Relaxed structures from a DFT study of Ta at the coincidence interface of Mo(110) with bcc Ta(110)

They can include metastable forms and reference structures, such as a clean host or a free molecule. Learned potentials proposed many of the starting structures, and made any amorphous part.

A periodic cell (Mo54Ta33), relaxed in r2SCAN with the first 17 atoms held:
87
Lattice="8.1857 0 0 -2.7286 7.7175 0 -0.6268 1.2572 22.9193" pbc="T T T"
Ta 3.364 1.287 19.558
Ta 6.138 2.074 19.581
Ta 0.764 3.126 19.567
Ta 3.575 4.18 19.581
Ta -1.836 4.964 19.558
Ta 0.819 6.128 19.581
Ta 3.491 6.987 19.611
Ta -2.021 7.843 19.581
Mo 5.173 5.881 21.932
Mo 1.683 8.348 21.932
Mo 3.439 3.192 22.01
Mo 6.141 3.328 22.01
Mo -0.281 5.822 22.01
Mo 2.494 5.797 21.977
Mo -1.053 8.415 22.01
Mo 4.36 8.436 21.977
Mo 0.693 3.268 22.154
Mo 0.419 0.719 1.309
Mo 3.184 0.692 1.296
Mo 5.891 0.718 1.307
Mo -0.531 3.322 1.3
Mo 2.237 3.291 1.306
Mo 4.955 3.298 1.316
Mo -1.41 5.875 1.308
Mo 1.336 5.853 1.309
Mo 4.058 5.864 1.286
Mo 1.328 2.008 3.515
Mo 4.059 2.009 3.514
Mo 6.788 2.003 3.518
Mo 0.419 4.583 3.518
Mo 3.146 4.581 3.523
Mo 5.87 4.582 3.523
Mo 2.245 7.148 3.518
Mo -0.491 7.15 3.516
Mo 4.968 7.151 3.525
Mo 3.143 0.709 5.741
Mo 4.974 3.303 5.737
Mo 1.329 5.863 5.749
Mo 4.06 5.87 5.75
Mo 0.417 0.719 5.751
Mo 5.879 0.718 5.753
Mo -0.491 3.298 5.751
Mo 2.235 3.297 5.754
Mo -1.398 5.867 5.757
Mo 1.309 2.01 7.98
Ta 4.056 2.004 7.978
Mo 6.809 2.007 7.984
Mo 0.415 4.587 7.983
Mo 3.14 4.6 7.985
Mo 5.881 4.587 7.988
Mo 2.248 7.134 7.98
Mo -0.487 7.155 7.971
Mo 4.976 7.151 7.984
Mo 0.437 0.704 10.197
Mo 3.143 0.712 10.21
Mo 5.885 0.718 10.201
Mo -0.475 3.289 10.197
Mo 2.232 3.299 10.201
Mo 4.979 3.311 10.225
Mo -1.401 5.861 10.189
Mo 1.307 5.875 10.2
Mo 4.047 5.877 10.196
Mo 5.809 4.485 12.443
Ta 6.903 1.952 12.492
Ta 4.125 2.103 12.486
Ta 0.298 4.567 12.511
Ta 3.057 4.672 12.494
Ta 5.002 7.035 12.498
Ta 2.207 7.24 12.547
Ta 1.422 2.002 12.551
Ta -0.493 7.141 12.577
Ta -1.853 5.189 14.942
Ta 3.402 1.087 14.985
Ta 6.064 2.181 15.044
Ta 0.708 3.162 15.039
Ta 3.583 3.969 15.047
Ta 0.911 5.983 14.977
Ta 3.559 6.934 15.024
Ta -2.053 8.053 14.975
Ta 7.55 1.194 17.291
Ta 2.091 2.156 17.298
Ta 4.858 3.114 17.273
Ta -0.58 4.092 17.272
Ta 2.164 5.053 17.297
Ta 4.889 6.02 17.271
Ta -0.597 6.979 17.278
Ta 2.112 7.926 17.285

A periodic cell (Mo54Ta33), relaxed in r2SCAN with the first 17 atoms held:
87
Lattice="8.1857 0 0 -2.7286 7.7175 0 -0.6268 1.2572 22.9193" pbc="T T T"
Ta 3.364 1.287 19.558
Ta 6.138 2.074 19.581
Ta 0.764 3.126 19.567
Ta 3.575 4.18 19.581
Ta -1.836 4.964 19.558
Ta 0.819 6.128 19.581
Ta 3.491 6.987 19.611
Ta -2.021 7.843 19.581
Mo 5.173 5.881 21.932
Mo 1.683 8.348 21.932
Mo 3.439 3.192 22.01
Mo 6.141 3.328 22.01
Mo -0.281 5.822 22.01
Mo 2.494 5.797 21.977
Mo -1.053 8.415 22.01
Mo 4.36 8.436 21.977
Mo 0.693 3.268 22.154
Mo 0.416 0.718 1.308
Mo 3.183 0.691 1.297
Mo 5.889 0.716 1.304
Mo -0.532 3.32 1.299
Mo 2.236 3.289 1.304
Mo 4.955 3.298 1.315
Mo -1.411 5.874 1.31
Mo 1.335 5.851 1.308
Mo 4.057 5.863 1.285
Mo 1.328 2.003 3.516
Mo 4.056 2.006 3.513
Mo 6.784 2.002 3.519
Mo 0.42 4.579 3.516
Mo 3.147 4.577 3.524
Mo 5.868 4.58 3.519
Mo -0.494 7.146 3.512
Mo 2.24 7.146 3.52
Mo 4.964 7.15 3.523
Mo 0.414 0.719 5.748
Mo -0.492 3.289 5.747
Mo -1.4 5.864 5.749
Mo 1.331 5.86 5.747
Mo 4.053 5.865 5.747
Mo 3.147 0.716 5.756
Mo 5.871 0.718 5.75
Mo 2.238 3.289 5.751
Mo 4.965 3.291 5.752
Mo -0.485 7.157 7.949
Mo 1.33 2.006 7.97
Mo 4.052 1.999 7.975
Mo 6.782 2.001 7.974
Mo 0.419 4.577 7.977
Mo 3.144 4.572 7.976
Mo 5.867 4.568 7.958
Mo 2.238 7.151 7.97
Mo 4.965 7.151 7.978
Mo 0.426 0.722 10.187
Mo 3.148 0.719 10.191
Mo 5.877 0.719 10.195
Mo -0.472 3.264 10.183
Mo 2.236 3.291 10.195
Mo 4.97 3.297 10.207
Ta -1.406 5.855 10.191
Mo 1.328 5.871 10.189
Mo 4.022 5.872 10.183
Ta 6.9 1.942 12.492
Ta 4.121 2.097 12.481
Mo 5.799 4.47 12.46
Ta 0.287 4.565 12.507
Ta 3.05 4.666 12.494
Ta 5.004 7.024 12.495
Ta 2.206 7.24 12.547
Ta 1.421 2.003 12.55
Ta -0.484 7.153 12.606
Ta -1.851 5.193 14.947
Ta 3.405 1.094 14.988
Ta 6.067 2.183 15.044
Ta 0.707 3.165 15.035
Ta 3.581 3.973 15.047
Ta 0.912 5.985 14.979
Ta 3.561 6.935 15.021
Ta -2.052 8.054 14.978
Ta 7.55 1.195 17.291
Ta 2.092 2.159 17.297
Ta 4.859 3.117 17.272
Ta -0.578 4.093 17.272
Ta 2.164 5.055 17.298
Ta 4.889 6.023 17.272
Ta -0.595 6.981 17.28
Ta 2.115 7.929 17.284
